Relaxed structures from a DFT study of these cases:
- HfI4 adsorbed on a full inhibitor layer of (dimethylamino)trimethylsilane (bound by SiMe3(NMe2) → SiC5H14N* + ½ H2; 1.9 per nm²) on bare Ru(0001)
- the reaction HfI4 → HfI3* + I* at a full inhibitor layer of (dimethylamino)trimethylsilane (bound by SiMe3(NMe2) → SiC5H14N* + ½ H2; 1.9 per nm²) on bare Ru(0001)
- the reaction [C5H14NSi]* + HfI4 → I* + [C5H14NSi]HfI3* at a full inhibitor layer of (dimethylamino)trimethylsilane (bound by SiMe3(NMe2) → SiC5H14N* + ½ H2; 1.9 per nm²) on bare Ru(0001)
- HfI4 adsorbed on a full inhibitor layer of (dimethylamino)trimethylsilane (bound by SiMe3(NMe2) → SiC5H14N* + ½ H2; 1.9 per nm²), less one molecule per cell, on bare Ru(0001)

They can include metastable forms and reference structures, such as a clean host or a free molecule. Learned potentials proposed many of the starting structures, and made any amorphous part.

A slab (C15H42N3Ru100Si3), relaxed in r2SCAN+rVV10 with the first 50 atoms held:
163
Lattice="13.485 0 0 -6.7425 11.6784 0 0 0 25" pbc="T T F"
Ru 0 1.557 6
Ru 2.697 1.557 6
Ru 5.394 1.557 6
Ru 8.091 1.557 6
Ru 10.788 1.557 6
Ru -1.349 3.893 6
Ru 1.348 3.893 6
Ru 4.045 3.893 6
Ru 6.742 3.893 6
Ru 9.439 3.893 6
Ru -2.697 6.229 6
Ru 0 6.229 6
Ru 2.697 6.229 6
Ru 5.394 6.229 6
Ru 8.091 6.229 6
Ru -4.046 8.564 6
Ru -1.349 8.564 6
Ru 1.348 8.564 6
Ru 4.045 8.564 6
Ru 6.742 8.564 6
Ru -5.394 10.9 6
Ru -2.697 10.9 6
Ru 0 10.9 6
Ru 2.697 10.9 6
Ru 5.394 10.9 6
Ru 1.348 0.779 8.126
Ru 4.045 0.779 8.126
Ru 6.742 0.779 8.126
Ru 9.439 0.779 8.126
Ru 12.136 0.779 8.126
Ru 0 3.114 8.126
Ru 2.697 3.114 8.126
Ru 5.394 3.114 8.126
Ru 8.091 3.114 8.126
Ru 10.788 3.114 8.126
Ru -1.349 5.45 8.126
Ru 1.348 5.45 8.126
Ru 4.045 5.45 8.126
Ru 6.742 5.45 8.126
Ru 9.439 5.45 8.126
Ru -2.697 7.786 8.126
Ru 0 7.786 8.126
Ru 2.697 7.786 8.126
Ru 5.394 7.786 8.126
Ru 8.091 7.786 8.126
Ru -4.046 10.121 8.126
Ru -1.349 10.121 8.126
Ru 1.348 10.121 8.126
Ru 4.045 10.121 8.126
Ru 6.742 10.121 8.126
Ru 2.69 1.577 10.226
Ru 4.044 3.896 10.244
Ru 8.09 6.233 10.248
Ru -4.058 8.555 10.221
Ru -1.351 8.558 10.236
Ru 4.045 8.564 10.24
Ru 6.745 8.56 10.24
Ru -5.4 10.9 10.249
Ru 5.392 10.905 10.249
Ru -0.008 1.569 10.261
Ru 5.396 1.567 10.253
Ru 8.086 1.559 10.266
Ru 10.789 1.562 10.252
Ru -1.347 3.892 10.259
Ru 1.346 3.899 10.254
Ru 6.742 3.892 10.251
Ru 9.437 3.888 10.254
Ru -2.697 6.228 10.268
Ru 0.006 6.226 10.251
Ru 2.7 6.228 10.254
Ru 5.394 6.227 10.25
Ru 1.346 8.573 10.265
Ru -2.69 10.89 10.256
Ru 0.01 10.88 10.26
Ru 2.69 10.894 10.251
Ru 1.348 0.778 12.306
Ru 4.011 0.802 12.273
Ru 6.721 0.776 12.324
Ru 9.461 0.809 12.289
Ru 12.125 0.752 12.29
Ru 2.691 3.101 12.349
Ru 5.421 3.139 12.295
Ru 8.086 3.11 12.306
Ru 10.754 3.122 12.296
Ru 4.05 5.443 12.295
Ru 9.454 5.411 12.301
Ru -1.354 5.466 12.29
Ru 1.367 5.484 12.291
Ru 6.733 5.453 12.319
Ru -2.71 7.788 12.324
Ru 0 7.761 12.299
Ru 2.721 7.756 12.289
Ru 5.396 7.784 12.29
Ru -4.055 10.101 12.303
Ru 4.093 10.112 12.277
Ru 6.706 10.137 12.287
Ru -1.314 10.17 12.336
Ru -0.032 3.147 12.393
Ru 8.091 7.798 12.367
Ru 1.42 10.108 12.407
C -4.197 8.543 13.988
C 2.465 1.784 14.06
H 1.71 0.91 14.185
H -3.172 8.071 14.219
H -4.015 9.681 14.171
C -1.025 11.175 14.215
H 6.301 0.476 14.285
H 3.391 1.368 14.502
H 6.936 5.432 14.478
H -0.156 7.634 14.645
N -0.045 3.181 14.73
N 1.661 10.186 14.711
H -1.984 11.437 14.683
H 3.273 11.553 14.688
H 11.536 2.278 14.819
H 9.404 5.273 14.759
H 8.42 0.635 14.861
H -0.601 1.133 14.885
H -1.601 4.599 14.864
H 0.027 5.296 14.902
H 2.384 5.321 14.862
H 2.159 8.125 14.853
H 3.539 9.235 14.872
H 5.984 8.741 15.039
C -0.944 2.115 15.224
C -0.581 4.459 15.244
C 2.512 9.091 15.223
C 2.284 11.454 15.156
Si 1.671 2.94 15.287
Si -0.033 10.071 15.324
H 6.907 10.177 15.433
C 6.886 5.839 15.527
C -0.461 8.263 15.496
C 2.512 4.566 15.644
H 6.02 6.497 15.576
H -1.539 8.139 15.603
Si 8.355 8.202 15.61
H 3.589 4.378 15.714
C 6.746 9.131 15.717
C 9.245 5.634 15.802
N 8.099 6.51 15.895
H -3.326 6.142 16.118
H 6.714 4.961 16.161
H 2.415 11.465 16.246
H -1 2.121 16.321
H -0.616 4.459 16.345
H 2.518 9.078 16.324
H 9.108 4.741 16.424
H 0.019 7.857 16.393
H 2.172 4.974 16.601
H 6.365 9.111 16.743
H -3.753 9.891 16.797
H 1.213 1.034 16.867
C 1.619 2.045 16.943
C -4.027 8.848 16.988
H 6.79 0.14 17.132
H -3.1 8.283 17.1
C -0.089 10.737 17.084
H 2.644 1.961 17.315
H -1.074 10.511 17.506
H 1.045 2.587 17.701
H 0.653 10.268 17.737
H -4.552 8.81 17.946

A slab (C15H42HfI4N3Ru100Si3), relaxed in r2SCAN+rVV10 with the first 50 atoms held:
168
Lattice="13.485 0 0 -6.7425 11.6784 0 0 0 30" pbc="T T F"
Ru 0 1.557 6
Ru 2.697 1.557 6
Ru 5.394 1.557 6
Ru 8.091 1.557 6
Ru 10.788 1.557 6
Ru -1.349 3.893 6
Ru 1.348 3.893 6
Ru 4.045 3.893 6
Ru 6.742 3.893 6
Ru 9.439 3.893 6
Ru -2.697 6.229 6
Ru 0 6.229 6
Ru 2.697 6.229 6
Ru 5.394 6.229 6
Ru 8.091 6.229 6
Ru -4.046 8.564 6
Ru -1.349 8.564 6
Ru 1.348 8.564 6
Ru 4.045 8.564 6
Ru 6.742 8.564 6
Ru -5.394 10.9 6
Ru -2.697 10.9 6
Ru 0 10.9 6
Ru 2.697 10.9 6
Ru 5.394 10.9 6
Ru 1.348 0.779 8.126
Ru 4.045 0.779 8.126
Ru 6.742 0.779 8.126
Ru 9.439 0.779 8.126
Ru 12.136 0.779 8.126
Ru 0 3.114 8.126
Ru 2.697 3.114 8.126
Ru 5.394 3.114 8.126
Ru 8.091 3.114 8.126
Ru 10.788 3.114 8.126
Ru -1.349 5.45 8.126
Ru 1.348 5.45 8.126
Ru 4.045 5.45 8.126
Ru 6.742 5.45 8.126
Ru 9.439 5.45 8.126
Ru -2.697 7.786 8.126
Ru 0 7.786 8.126
Ru 2.697 7.786 8.126
Ru 5.394 7.786 8.126
Ru 8.091 7.786 8.126
Ru -4.046 10.121 8.126
Ru -1.349 10.121 8.126
Ru 1.348 10.121 8.126
Ru 4.045 10.121 8.126
Ru 6.742 10.121 8.126
Ru 10.785 1.556 10.248
Ru 6.743 3.9 10.247
Ru 0.005 6.225 10.247
Ru 5.395 6.224 10.238
Ru 8.081 6.227 10.235
Ru -4.059 8.55 10.223
Ru 4.041 8.565 10.238
Ru 6.743 8.561 10.246
Ru -5.4 10.913 10.248
Ru 0.002 1.569 10.25
Ru 2.689 1.565 10.258
Ru 5.39 1.555 10.253
Ru 8.097 1.555 10.254
Ru -1.339 3.89 10.262
Ru 1.342 3.891 10.263
Ru 4.036 3.904 10.251
Ru 9.448 3.893 10.253
Ru -2.693 6.228 10.258
Ru 2.696 6.228 10.259
Ru -1.348 8.562 10.255
Ru 1.344 8.572 10.265
Ru -2.687 10.892 10.256
Ru 0.011 10.883 10.281
Ru 2.689 10.892 10.257
Ru 5.393 10.903 10.25
Ru 12.124 0.75 12.279
Ru 1.357 0.764 12.349
Ru 4.033 0.777 12.28
Ru 6.755 0.789 12.292
Ru 9.487 0.775 12.29
Ru 2.711 3.141 12.312
Ru 5.383 3.136 12.296
Ru 8.114 3.128 12.318
Ru 10.774 3.126 12.289
Ru 9.455 5.434 12.286
Ru -1.357 5.458 12.288
Ru 1.362 5.474 12.289
Ru 4.052 5.479 12.296
Ru 6.733 5.496 12.293
Ru -2.715 7.77 12.315
Ru -0.002 7.752 12.301
Ru 2.716 7.752 12.293
Ru 5.399 7.779 12.294
Ru -4.061 10.092 12.271
Ru 4.088 10.121 12.281
Ru 6.703 10.12 12.28
Ru -0.018 3.116 12.398
Ru 8.087 7.774 12.38
Ru -1.341 10.143 12.359
Ru 1.393 10.1 12.414
C -4.281 8.51 14.06
H -4.15 9.643 14.185
H -3.235 8.107 14.272
C 1.547 0.595 14.481
H 3.11 3.74 14.453
H 8.996 5.26 14.502
C -1.397 10.507 14.48
I 6.678 2.457 14.563
H -0.064 7.298 14.598
H 11.233 2.936 14.662
N -0.136 3.097 14.701
H 2.249 7.95 14.666
N 1.624 9.993 14.718
H 3.156 11.448 14.718
H -1.446 11.574 14.729
H 2.558 0.255 14.757
H -1.031 5.004 14.804
H 3.559 9.15 14.775
H -5.897 11.508 14.835
H 12.087 1.392 14.859
H 0.736 5.018 14.894
H 6.723 5.701 14.878
H -2.312 10.06 14.888
H 8.285 0.397 15.113
C -1.387 2.45 15.144
H 5.9 8.301 15.135
C 2.546 8.908 15.115
C -0.157 4.478 15.215
C 2.219 11.237 15.253
Si 1.283 2.175 15.376
C 2.789 3.276 15.404
H -3.21 6.162 15.403
Si -0.035 9.702 15.415
C 9.332 5.626 15.498
C -0.266 7.85 15.531
H 6.511 9.891 15.54
Si 8.325 8.261 15.685
H 3.635 2.675 15.751
H -1.309 7.64 15.791
C 6.566 8.834 15.817
C 6.955 5.804 15.953
H 2.655 4.106 16.105
H 9.502 4.675 16.062
N 8.282 6.457 16.133
H 11.972 2.535 16.233
H 2.57 8.786 16.209
H -0.227 4.498 16.314
H 0.364 7.411 16.31
H 2.444 11.136 16.323
H 6.973 4.783 16.37
H 6.178 6.384 16.442
H 6.204 8.741 16.847
H -4.168 10.163 16.82
H -3.106 8.775 17.027
C -4.153 9.086 17.026
C 0.893 1.835 17.189
C 0.004 10.33 17.19
H 0.06 11.42 17.239
H 0.112 1.082 17.316
H 1.8 1.443 17.66
H -0.926 10.03 17.683
H 0.599 2.725 17.753
H 0.829 9.918 17.779
Hf 8.778 5.573 18.048
H -4.558 8.941 18.031
I 8.521 2.895 18.339
I -2.2 6.166 18.787
I 7.047 6.799 19.693

A slab (C15H42HfI4N3Ru100Si3), relaxed in r2SCAN+rVV10 with the first 50 atoms held:
168
Lattice="13.485 0 0 -6.7425 11.6784 0 0 0 30" pbc="T T F"
Ru 0 1.557 6
Ru 2.697 1.557 6
Ru 5.394 1.557 6
Ru 8.091 1.557 6
Ru 10.788 1.557 6
Ru -1.349 3.893 6
Ru 1.348 3.893 6
Ru 4.045 3.893 6
Ru 6.742 3.893 6
Ru 9.439 3.893 6
Ru -2.697 6.229 6
Ru 0 6.229 6
Ru 2.697 6.229 6
Ru 5.394 6.229 6
Ru 8.091 6.229 6
Ru -4.046 8.564 6
Ru -1.349 8.564 6
Ru 1.348 8.564 6
Ru 4.045 8.564 6
Ru 6.742 8.564 6
Ru -5.394 10.9 6
Ru -2.697 10.9 6
Ru 0 10.9 6
Ru 2.697 10.9 6
Ru 5.394 10.9 6
Ru 1.348 0.779 8.126
Ru 4.045 0.779 8.126
Ru 6.742 0.779 8.126
Ru 9.439 0.779 8.126
Ru 12.136 0.779 8.126
Ru 0 3.114 8.126
Ru 2.697 3.114 8.126
Ru 5.394 3.114 8.126
Ru 8.091 3.114 8.126
Ru 10.788 3.114 8.126
Ru -1.349 5.45 8.126
Ru 1.348 5.45 8.126
Ru 4.045 5.45 8.126
Ru 6.742 5.45 8.126
Ru 9.439 5.45 8.126
Ru -2.697 7.786 8.126
Ru 0 7.786 8.126
Ru 2.697 7.786 8.126
Ru 5.394 7.786 8.126
Ru 8.091 7.786 8.126
Ru -4.046 10.121 8.126
Ru -1.349 10.121 8.126
Ru 1.348 10.121 8.126
Ru 4.045 10.121 8.126
Ru 6.742 10.121 8.126
Ru 2.695 1.571 10.218
Ru 4.031 3.903 10.241
Ru 6.747 3.898 10.246
Ru 5.395 6.225 10.241
Ru 8.084 6.231 10.242
Ru -4.058 8.553 10.218
Ru 4.043 8.565 10.238
Ru 6.744 8.559 10.242
Ru -5.401 10.896 10.243
Ru -0.006 1.567 10.256
Ru 5.391 1.557 10.251
Ru 8.098 1.556 10.261
Ru 10.788 1.559 10.25
Ru -1.344 3.888 10.263
Ru 1.343 3.897 10.254
Ru 9.448 3.891 10.252
Ru -2.694 6.228 10.26
Ru 0.007 6.223 10.251
Ru 2.697 6.229 10.257
Ru -1.346 8.564 10.259
Ru 1.345 8.574 10.266
Ru -2.686 10.891 10.262
Ru 0.012 10.884 10.284
Ru 2.691 10.892 10.258
Ru 5.393 10.901 10.25
Ru 1.35 0.767 12.294
Ru 4.013 0.791 12.288
Ru 6.751 0.789 12.293
Ru 9.485 0.784 12.291
Ru 12.129 0.755 12.289
Ru 2.686 3.096 12.336
Ru 5.393 3.149 12.289
Ru 8.115 3.13 12.325
Ru 10.775 3.124 12.298
Ru 9.458 5.428 12.288
Ru -1.358 5.452 12.291
Ru 1.365 5.467 12.29
Ru 4.043 5.465 12.29
Ru 6.735 5.493 12.293
Ru 0.002 7.747 12.305
Ru -2.711 7.771 12.321
Ru 2.722 7.752 12.288
Ru 5.404 7.775 12.29
Ru -4.058 10.094 12.288
Ru 4.092 10.117 12.279
Ru 6.704 10.131 12.286
Ru -0.021 3.133 12.401
Ru 8.089 7.785 12.387
Ru -1.329 10.149 12.363
Ru 1.402 10.103 12.414
C 2.539 1.706 14.009
C -4.213 8.532 14.021
H -4.058 9.685 14.142
H 1.763 0.848 14.152
H -3.168 8.107 14.235
H 3.466 1.252 14.433
C -1.302 10.5 14.489
I 6.654 2.568 14.594
H 8.733 5.36 14.558
H 0.139 7.291 14.553
N 0.04 3.085 14.746
H 2.393 8.004 14.676
N 1.672 10.012 14.714
H -1.267 11.571 14.72
H 3.122 11.552 14.684
H 6.471 6.221 14.765
H 3.645 9.262 14.771
H -0.499 1.029 14.861
H 11.631 2.165 14.858
H 2.457 5.249 14.876
H -2.248 10.137 14.907
H -1.52 4.486 14.951
H 0.101 5.189 14.963
H 8.218 0.412 15.084
C 2.645 8.978 15.117
H 6.069 8.959 15.14
C -0.838 1.999 15.236
C 2.201 11.294 15.228
Si 1.771 2.854 15.266
C -0.491 4.344 15.306
Si 0.032 9.661 15.421
C -0.143 7.804 15.49
H 7.039 10.373 15.485
C 2.612 4.479 15.637
C 9.03 5.67 15.585
H -3.445 6.077 15.565
H 3.69 4.289 15.673
H -1.184 7.531 15.682
Si 8.427 8.4 15.676
C 6.841 9.344 15.809
C 6.663 6.202 15.856
N 8.06 6.646 16.14
H 9.022 4.714 16.162
H 6.517 5.17 16.197
H 2.676 8.865 16.212
H -0.868 1.977 16.334
H 0.474 7.372 16.284
H 2.441 11.219 16.297
H -0.497 4.322 16.407
H 5.957 6.864 16.353
H 2.296 4.86 16.614
H 1.369 0.92 16.828
H 6.47 9.375 16.838
H -3.689 10.059 16.804
C 1.759 1.937 16.91
H -2.9 8.497 16.958
C -3.871 8.995 16.994
C 0.067 10.252 17.208
H 2.792 1.867 17.266
H 0.085 11.343 17.278
H 1.186 2.458 17.683
H -0.844 9.91 17.707
H 0.914 9.861 17.779
H -4.26 8.918 18.013
Hf 8.375 5.836 18.125
I 7.526 3.323 18.587
I -2.548 5.917 18.935
I 6.843 7.45 19.629

A slab (C15H42N3Ru100Si3), relaxed in r2SCAN+rVV10 with the first 50 atoms held:
163
Lattice="13.485 0 0 -6.7425 11.6784 0 0 0 25" pbc="T T F"
Ru 0 1.557 6
Ru 2.697 1.557 6
Ru 5.394 1.557 6
Ru 8.091 1.557 6
Ru 10.788 1.557 6
Ru -1.349 3.893 6
Ru 1.348 3.893 6
Ru 4.045 3.893 6
Ru 6.742 3.893 6
Ru 9.439 3.893 6
Ru -2.697 6.229 6
Ru 0 6.229 6
Ru 2.697 6.229 6
Ru 5.394 6.229 6
Ru 8.091 6.229 6
Ru -4.046 8.564 6
Ru -1.349 8.564 6
Ru 1.348 8.564 6
Ru 4.045 8.564 6
Ru 6.742 8.564 6
Ru -5.394 10.9 6
Ru -2.697 10.9 6
Ru 0 10.9 6
Ru 2.697 10.9 6
Ru 5.394 10.9 6
Ru 1.348 0.779 8.126
Ru 4.045 0.779 8.126
Ru 6.742 0.779 8.126
Ru 9.439 0.779 8.126
Ru 12.136 0.779 8.126
Ru 0 3.114 8.126
Ru 2.697 3.114 8.126
Ru 5.394 3.114 8.126
Ru 8.091 3.114 8.126
Ru 10.788 3.114 8.126
Ru -1.349 5.45 8.126
Ru 1.348 5.45 8.126
Ru 4.045 5.45 8.126
Ru 6.742 5.45 8.126
Ru 9.439 5.45 8.126
Ru -2.697 7.786 8.126
Ru 0 7.786 8.126
Ru 2.697 7.786 8.126
Ru 5.394 7.786 8.126
Ru 8.091 7.786 8.126
Ru -4.046 10.121 8.126
Ru -1.349 10.121 8.126
Ru 1.348 10.121 8.126
Ru 4.045 10.121 8.126
Ru 6.742 10.121 8.126
Ru 2.695 1.575 10.224
Ru 4.044 3.897 10.24
Ru 9.441 3.888 10.25
Ru 8.089 6.231 10.248
Ru -4.058 8.553 10.22
Ru -1.348 8.56 10.25
Ru 4.044 8.564 10.242
Ru 6.744 8.558 10.24
Ru -5.402 10.898 10.246
Ru -0.006 1.567 10.259
Ru 5.395 1.562 10.251
Ru 8.088 1.561 10.265
Ru 10.789 1.562 10.255
Ru -1.345 3.892 10.259
Ru 1.348 3.897 10.254
Ru 6.743 3.894 10.251
Ru -2.694 6.227 10.269
Ru 0.004 6.224 10.254
Ru 2.7 6.23 10.253
Ru 5.394 6.226 10.251
Ru 1.347 8.573 10.265
Ru -2.688 10.893 10.259
Ru 0.009 10.881 10.258
Ru 2.692 10.891 10.252
Ru 5.39 10.903 10.253
Ru 1.348 0.77 12.298
Ru 4.021 0.803 12.289
Ru 6.745 0.807 12.284
Ru 9.461 0.806 12.291
Ru 12.13 0.753 12.292
Ru 2.699 3.102 12.347
Ru 5.431 3.126 12.295
Ru 8.084 3.108 12.305
Ru 10.761 3.12 12.295
Ru 4.047 5.448 12.295
Ru 9.458 5.411 12.306
Ru -1.349 5.458 12.291
Ru 1.369 5.474 12.288
Ru 6.729 5.452 12.315
Ru -2.709 7.783 12.325
Ru 0.007 7.758 12.307
Ru 2.722 7.754 12.29
Ru 5.399 7.782 12.29
Ru -4.059 10.097 12.295
Ru 4.088 10.112 12.283
Ru 6.705 10.132 12.287
Ru -1.33 10.17 12.345
Ru -0.023 3.138 12.396
Ru 8.089 7.794 12.366
Ru 1.394 10.129 12.404
C 2.516 1.726 14.024
C -4.195 8.526 13.986
H 1.739 0.868 14.16
H -3.147 8.098 14.214
H -4.066 9.666 14.169
C -1.282 10.747 14.418
H 3.436 1.279 14.461
H 6.885 5.439 14.483
H 0.258 7.45 14.533
H 5.679 0.144 14.571
H 9.64 0.241 14.589
H 9.412 5.284 14.619
N 0.011 3.122 14.728
N 1.601 10.246 14.694
H 11.601 2.204 14.83
H 2.489 8.319 14.845
H 3.633 9.672 14.811
H 7.93 0.651 14.875
H -0.528 1.067 14.869
H -1.551 4.528 14.895
H 0.073 5.232 14.923
H 2.432 5.281 14.87
H -2.274 10.593 14.86
H 6.023 8.715 15.097
C 1.975 11.613 15.114
C -0.874 2.044 15.223
C 2.658 9.343 15.192
Si 1.737 2.886 15.264
C -0.527 4.39 15.264
C -0.156 7.959 15.423
Si -0.024 9.82 15.38
C 6.906 5.796 15.549
H -1.201 7.649 15.5
H 6.962 10.136 15.512
C 2.575 4.512 15.634
Si 8.397 8.15 15.62
H 3.654 4.327 15.684
C 9.277 5.582 15.692
H 6.048 6.454 15.68
C 6.795 9.085 15.776
N 8.141 6.449 15.872
H -3.282 6.064 16.013
H 9.155 4.645 16.25
H 6.771 4.89 16.153
H 2.183 11.649 16.193
H -0.917 2.037 16.319
H 0.387 7.556 16.284
H 2.7 9.351 16.292
H -0.549 4.378 16.365
H 2.249 4.898 16.605
H 1.311 0.964 16.834
H 6.423 9.047 16.804
C 1.702 1.98 16.914
H -3.713 9.805 16.857
H -2.976 8.211 16.975
C -3.932 8.739 16.978
C -0.042 10.369 17.182
H 2.729 1.909 17.285
H -0.068 11.455 17.286
H -0.951 9.976 17.649
H 1.121 2.509 17.675
H 0.806 9.99 17.759
H -4.387 8.598 17.962

A slab (C10H28HfI4N2Ru100Si2), relaxed in r2SCAN+rVV10 with the first 50 atoms held:
147
Lattice="13.485 0 0 -6.7425 11.6784 0 0 0 25" pbc="T T F"
Ru 0 1.557 6
Ru 2.697 1.557 6
Ru 5.394 1.557 6
Ru 8.091 1.557 6
Ru 10.788 1.557 6
Ru -1.349 3.893 6
Ru 1.348 3.893 6
Ru 4.045 3.893 6
Ru 6.742 3.893 6
Ru 9.439 3.893 6
Ru -2.697 6.229 6
Ru 0 6.229 6
Ru 2.697 6.229 6
Ru 5.394 6.229 6
Ru 8.091 6.229 6
Ru -4.046 8.564 6
Ru -1.349 8.564 6
Ru 1.348 8.564 6
Ru 4.045 8.564 6
Ru 6.742 8.564 6
Ru -5.394 10.9 6
Ru -2.697 10.9 6
Ru 0 10.9 6
Ru 2.697 10.9 6
Ru 5.394 10.9 6
Ru 1.348 0.779 8.126
Ru 4.045 0.779 8.126
Ru 6.742 0.779 8.126
Ru 9.439 0.779 8.126
Ru 12.136 0.779 8.126
Ru 0 3.114 8.126
Ru 2.697 3.114 8.126
Ru 5.394 3.114 8.126
Ru 8.091 3.114 8.126
Ru 10.788 3.114 8.126
Ru -1.349 5.45 8.126
Ru 1.348 5.45 8.126
Ru 4.045 5.45 8.126
Ru 6.742 5.45 8.126
Ru 9.439 5.45 8.126
Ru -2.697 7.786 8.126
Ru 0 7.786 8.126
Ru 2.697 7.786 8.126
Ru 5.394 7.786 8.126
Ru 8.091 7.786 8.126
Ru -4.046 10.121 8.126
Ru -1.349 10.121 8.126
Ru 1.348 10.121 8.126
Ru 4.045 10.121 8.126
Ru 6.742 10.121 8.126
Ru 0 1.569 10.24
Ru 2.697 1.567 10.239
Ru 5.394 1.554 10.248
Ru 8.09 1.559 10.241
Ru 6.74 3.88 10.213
Ru 5.402 6.231 10.237
Ru -4.046 8.565 10.246
Ru 4.022 8.569 10.202
Ru 10.784 1.559 10.251
Ru -1.337 3.89 10.256
Ru 1.341 3.89 10.263
Ru 4.05 3.89 10.262
Ru 9.439 3.886 10.262
Ru -2.691 6.219 10.261
Ru 0.003 6.221 10.261
Ru 2.699 6.23 10.259
Ru 8.085 6.237 10.26
Ru -1.337 8.561 10.253
Ru 1.342 8.573 10.286
Ru 6.746 8.569 10.255
Ru -5.397 10.914 10.255
Ru -2.687 10.888 10.251
Ru 0.008 10.886 10.26
Ru 2.687 10.893 10.256
Ru 5.385 10.892 10.26
Ru 1.335 0.748 12.307
Ru 4.043 0.775 12.268
Ru 6.736 0.789 12.264
Ru 9.461 0.792 12.274
Ru 12.092 0.759 12.265
Ru 2.699 3.085 12.294
Ru 5.381 3.089 12.316
Ru 8.111 3.101 12.309
Ru 10.778 3.113 12.285
Ru -1.323 5.438 12.292
Ru 6.761 5.421 12.338
Ru 9.476 5.439 12.311
Ru 1.328 5.452 12.296
Ru 4.027 5.458 12.312
Ru -2.668 7.765 12.297
Ru -0.011 7.76 12.304
Ru 2.696 7.761 12.334
Ru 5.373 7.871 12.299
Ru -4.063 10.146 12.287
Ru -1.381 10.137 12.34
Ru 4.048 10.128 12.294
Ru 6.751 10.136 12.334
Ru -0.013 3.079 12.416
Ru 8.075 7.788 12.376
Ru 1.347 10.161 12.407
C -5.641 11.645 14.272
C -1.726 10.422 14.43
H 7.071 0.744 14.549
H 8.862 0.767 14.547
Hf 6.189 7.015 14.459
H 0.222 7.417 14.538
H 6.944 11.053 14.537
H 2.988 3.089 14.601
I 6.665 3.946 14.648
I 9.375 6.954 14.638
H 11.804 1.263 14.691
N -0.159 2.76 14.704
H 11.21 2.943 14.654
N 1.257 10.507 14.698
H -4.777 11.077 14.665
H -1.896 11.477 14.7
I 3.315 6.282 14.798
H -2.607 9.862 14.775
H 3.358 10.434 14.914
C 7.973 0.272 14.974
H -0.761 4.752 15.045
C 11.981 2.277 15.075
H 0.986 4.494 15.113
H 2.532 8.903 15.219
Si 1.077 1.54 15.285
C 2.728 2.401 15.42
C 0.023 4.064 15.379
Si -0.274 9.782 15.375
C 2.466 9.976 15.361
H 3.526 1.653 15.454
C -0.116 7.928 15.456
H -1.095 7.509 15.707
H 7.974 0.475 16.054
H 11.855 2.263 16.166
H 0.587 7.64 16.244
H 2.774 2.987 16.344
H 2.463 10.205 16.435
H -0.043 3.957 16.471
I 6.168 8.733 16.659
C 0.599 1.079 17.042
H 13.187 0.459 17.086
C -0.405 10.337 17.17
H -0.64 11.398 17.271
H 1.414 0.482 17.461
H -1.231 9.783 17.627
H 0.46 1.945 17.696
H 0.489 10.125 17.762
